Relaxed crystal structures

La4SbTe3 (I4/mmm), relaxed in r2SCAN+rVV10:
{"group": "I4/mmm", "cell": {"a": 6.475, "c": 12.97}, "sites": [["La", "4c", 0, 0.5, 0], ["La", "4e", 0, 0, 0.246], ["Sb", "2a", 0, 0, 0], ["Te", "2b", 0, 0, 0.5], ["Te", "4d", 0, 0.5, 0.25]]}

La4Sb3Te (I4/mmm), relaxed in r2SCAN+rVV10:
{"group": "I4/mmm", "cell": {"a": 6.511, "c": 13.018}, "sites": [["La", "4c", 0, 0.5, 0], ["La", "4e", 0, 0, 0.2534], ["Te", "2a", 0, 0, 0], ["Sb", "2b", 0, 0, 0.5], ["Sb", "4d", 0, 0.5, 0.25]]}
